Relaxed surfaces of ScCaTa2N3O3 (R3)

Miller indices refer to the conventional cell with roughly a = 5.4 Å, c = 13.9 Å. A slab's termination, or an adsorbate's site, needn't be the most stable one. Unless it was free, the lattice is the bulk crystal's, which may come from another functional.

A (01-15) slab (10 Ca, 30 N, 30 O, 10 Sc and 20 Ta atoms), relaxed in r2SCAN with the first 38 atoms held:
100
Lattice="9.5566 0 0 -3.1017 10.4377 0 0 0 27.1361" pbc="T T F"
Ca 3.502 3.88 11.338
Ca 1.951 9.099 11.338
N 8.371 1.435 11.426
N 6.82 6.654 11.426
Ta 0.188 2.896 11.684
Ta -1.363 8.114 11.684
O 1.403 4.521 12.05
O -0.148 9.74 12.05
O 1.592 1.589 12.442
N 6.01 3.929 12.356
O 0.041 6.808 12.442
N 4.459 9.148 12.356
Sc 6.956 2.067 12.946
Sc 5.406 7.286 12.946
Ta 3.579 1.063 13.18
Ta 2.028 6.282 13.18
N 5.455 0.531 13.255
N 3.904 5.75 13.255
O -0.731 3.082 13.521
O -2.282 8.301 13.521
Ca 0.4 0.119 13.761
N 3.718 2.892 13.849
Ca -1.151 5.338 13.761
N 2.168 8.111 13.849
Ta 5.092 4.353 14.107
Ta 3.541 9.572 14.107
O 7.858 0.76 14.473
O 6.307 5.979 14.473
N 2.908 0.167 14.78
N 1.357 5.386 14.78
O 6.496 3.046 14.865
O 4.945 8.265 14.865
Sc 2.304 3.524 15.369
Sc 0.753 8.743 15.369
Ta 8.483 2.521 15.603
Ta 6.932 7.74 15.603
N 0.803 1.988 15.678
N -0.748 7.207 15.678
O 0.296 2.947 7.289
O -1.109 8.296 7.265
N 6.141 1.268 7.741
O 4.285 6.29 7.668
N 3.625 2.95 8.146
Sc 5.053 4.559 8.225
Sc 3.5 9.777 8.165
N 2.188 8.147 8.309
Ta 1.707 3.345 8.371
Ta 0.261 8.642 8.421
Ca 7.927 2.822 8.513
Ca 6.795 7.52 8.588
O 6.926 5.159 8.668
N 1.647 5.239 8.879
N 3.465 0.028 8.976
Ta 4.796 1.594 9.018
O 5.206 9.171 8.952
Ta 3.009 6.543 9.079
O 5.867 3.131 9.74
N 1.191 2.482 9.984
O 4.535 5.437 10.032
N -0.408 7.682 9.951
O 3.227 10.411 10.069
Sc 2.141 0.618 10.557
Sc 0.43 5.826 10.578
Ta 6.669 4.828 10.739
N -1.016 4.285 10.832
Ta 5.139 10.054 10.787
N -2.505 9.559 10.91
O 2.364 6.858 11.001
O 3.912 1.626 11.118
O 4.161 4.547 15.867
Ca 5.104 1.723 15.96
Ca 3.548 6.687 15.962
O 2.615 9.912 15.967
N -0.985 4.321 16.326
N -2.457 9.518 16.367
Ta 1.989 0.696 16.612
Ta 0.374 5.769 16.655
O 3.143 2.242 16.907
O 1.567 7.488 17.013
N 7.903 1.459 17.187
N 6.507 6.76 17.252
O 1.897 4.63 17.364
O 0.361 9.74 17.395
N 4.062 8.339 17.789
Ta 2.395 9.328 17.787
N 5.648 3.134 17.873
Sc 5.862 10.13 17.904
Sc 7.197 4.813 17.982
O 1.007 0.825 18.31
Ta 3.753 3.983 18.291
O -0.573 5.961 18.349
Ca -1.088 8.176 18.341
Ta 6.806 1.965 18.694
Ta 5.325 7.249 18.687
Ca 0.75 3.085 18.942
N 5.922 0.22 19.028
N 4.797 5.494 19.107
O 7.963 3.316 19.405
O 6.48 8.645 19.365
N 2.878 3.258 19.638

A (01-15) slab (5 Ca, 15 N, 15 O, 5 Sc and 10 Ta atoms), relaxed in r2SCAN with the first 19 atoms held:
50
Lattice="5.4444 0 0 2.7222 9.1607 0 0 0 27.2216" pbc="T T F"
Ca 2.722 4.462 11.338
N 6.454 8.433 11.426
Ta 2.722 1.005 11.684
O 1.51 2.633 12.05
O 4.375 1.979 12.442
N 3.39 6.88 12.356
Sc 5.444 7.257 12.946
Ta 5.444 3.733 13.18
N 6.49 5.38 13.255
O 2.282 0.177 13.521
Ca 5.444 0.417 13.761
N 3.731 4.388 13.849
Ta 2.722 6.121 14.107
O 6.954 7.749 14.473
N 6.112 2.835 14.78
O 4.375 7.095 14.865
Sc 2.722 3.212 15.369
Ta 5.444 8.849 15.603
N 3.767 1.336 15.678
N 6.02 6.05 7.614
Sc 2.491 6.257 8.208
N 3.616 4.338 8.315
Ta 2.665 2.751 8.373
O 7.793 8.168 8.748
N 6.4 3.221 8.912
Ca 5.55 8.316 9.028
Ta 5.383 5.111 9.09
O 4.214 6.614 9.71
N 3.392 1.734 9.8
O 7.051 5.922 10.036
Sc 5.437 2.187 10.545
N 1.071 0.277 10.825
Ta 2.753 7.805 10.753
O 4.977 4.143 11.062
O 2.202 5.345 15.943
Ca 5.359 5.503 16.222
N 1.059 0.353 16.355
Ta 5.45 2.015 16.632
O 4.153 3.714 16.966
N 6.185 7.996 17.203
O 1.674 3.023 17.301
Ta 2.62 4.975 17.801
N 3.8 6.403 18.135
Sc 2.819 8.46 18.336
Ca 2.743 1.308 18.435
O 4.972 1.349 18.361
N 6.469 5.421 18.662
Ta 5.614 7.238 18.867
O 4.465 8.754 19.39
O 7.043 7.975 19.817

A (0001) slab (6 Ca, 18 N, 18 O, 6 Sc and 12 Ta atoms), relaxed in r2SCAN with the first 28 atoms held:
60
Lattice="5.4444 0 0 0 9.43 0 0 0 29.1442" pbc="T T F"
O 1.652 0.446 12.218
O 4.232 1.208 12.218
O 2.282 3.061 12.218
O 4.375 5.161 12.218
O 1.51 5.923 12.218
O 5.004 7.776 12.218
Ca 0 3.143 12.548
Ca 2.722 7.858 12.548
Ta 2.722 1.572 13.753
Ta 0 6.287 13.753
N 1.009 1.789 14.664
N 3.767 2.946 14.664
N 0.668 4.694 14.664
N 3.731 6.504 14.664
N 1.045 7.661 14.664
N 3.39 9.409 14.664
Sc 0 0 15.363
Sc 2.722 4.715 15.363
Ta 0 3.143 15.775
Ta 2.722 7.858 15.775
O 5.004 1.489 16.926
O 1.652 3.589 16.926
O 4.232 4.351 16.926
O 2.282 6.204 16.926
O 4.375 8.304 16.926
O 1.51 9.066 16.926
Ca 2.722 1.572 17.256
Ca 0 6.287 17.256
O 0.938 3.514 7.421
O 3.098 8.127 7.415
Ca 4.85 0.103 7.818
O 4.133 2.158 7.795
Ca 2.878 4.133 7.894
Ta 0.047 2.956 8.976
Ta 2.68 7.818 9.183
N 0.78 1.368 9.788
N 3.43 6.172 9.81
N 0.834 7.974 9.813
N 1.029 4.465 9.989
N 3.708 9.212 10.021
N 3.808 3.379 10.065
Sc 2.773 1.6 10.664
Sc 5.417 6.158 10.672
Ta 2.679 4.666 11.044
Ta 0.029 9.361 11.062
Ta 5.435 0.097 18.546
Ta 2.693 4.506 18.489
N 3.578 0.251 19.031
N 0.891 4.875 19.211
N 3.288 2.974 19.371
N 3.691 6.005 19.374
N 0.527 7.818 19.384
Sc 2.652 7.828 19.39
N 0.816 1.387 19.758
Ta 5.368 6.045 20.28
Ta 2.675 1.098 20.535
Sc 4.991 3.054 20.639
O 2.522 8.754 21.14
O 5.172 4.816 21.669
O 3.803 1.942 21.758

A (01-12) slab (3 Ca, 9 N, 9 O, 3 Sc and 6 Ta atoms), relaxed in r2SCAN with the first 10 atoms held:
30
Lattice="5.4444 0 0 0 5.661 0 0 0 25.2785" pbc="T T F"
N 0.668 0.254 11.431
O 2.282 2.974 11.432
Ca 0 3.293 11.546
Sc 2.722 0.847 11.802
N 3.767 4.944 12.885
O 4.232 1.945 12.973
Ta 0 0.317 13.338
Ta 2.722 3.423 13.523
O 1.652 1.521 13.607
N 1.009 4.302 13.847
N 3.421 2.822 7.549
O 4.982 5.52 7.617
Ca 2.788 0.424 7.672
Sc 5.274 3.537 7.99
N 1.002 1.952 8.946
O 1.57 4.64 9.019
Ta 2.701 3.012 9.285
Ta 5.401 0.44 9.51
O 4.399 4.09 9.756
N 3.697 1.228 9.946
O 4.972 0.396 15.442
Ca 2.661 0.613 15.438
N 3.484 3.27 15.39
Sc 0.153 3.783 15.821
N 1.203 2.197 16.857
O 1.549 4.922 17.017
Ta 2.908 3.317 17.179
Ta 5.363 0.765 17.268
O 4.413 4.586 17.575
N 3.888 1.759 17.845

A (10-11) slab (3 Ca, 9 N, 9 O, 3 Sc and 6 Ta atoms), relaxed in r2SCAN with the first 12 atoms held:
30
Lattice="5.4444 0 0 -2.7222 4.9635 0 0 0 28.1052" pbc="T T F"
N 3.39 3.295 11.65
O 1.652 0.827 11.982
Ta 2.722 4.84 12.77
N 1.045 3.848 13.308
Ca 2.722 1.779 13.792
O -0.44 1.492 13.974
N -1.713 4.215 14.406
Ta 0 3.42 14.901
O 1.51 2.079 15.732
Sc 0 0.481 15.882
N 0.668 4.788 16.123
O -1.07 2.32 16.455
O 1.054 3.951 7.341
Ta -0.124 3.43 8.601
N 3.819 2.164 8.808
Ca 5.122 0.061 9.061
O 1.981 0.037 9.462
N 1.061 2.867 9.97
Ta 2.775 1.924 10.42
O 4.183 0.528 11.161
Sc -0.025 3.977 11.56
Ta 2.689 1.413 17.274
N 1.015 0.393 17.73
O 2.258 3.016 18.321
Ca -0.061 3.419 18.361
N 3.524 0.71 18.994
Ta -0.013 0.334 19.404
N 0.526 1.914 20.213
Sc 2.531 2.184 20.189
O -2.141 3.944 20.594
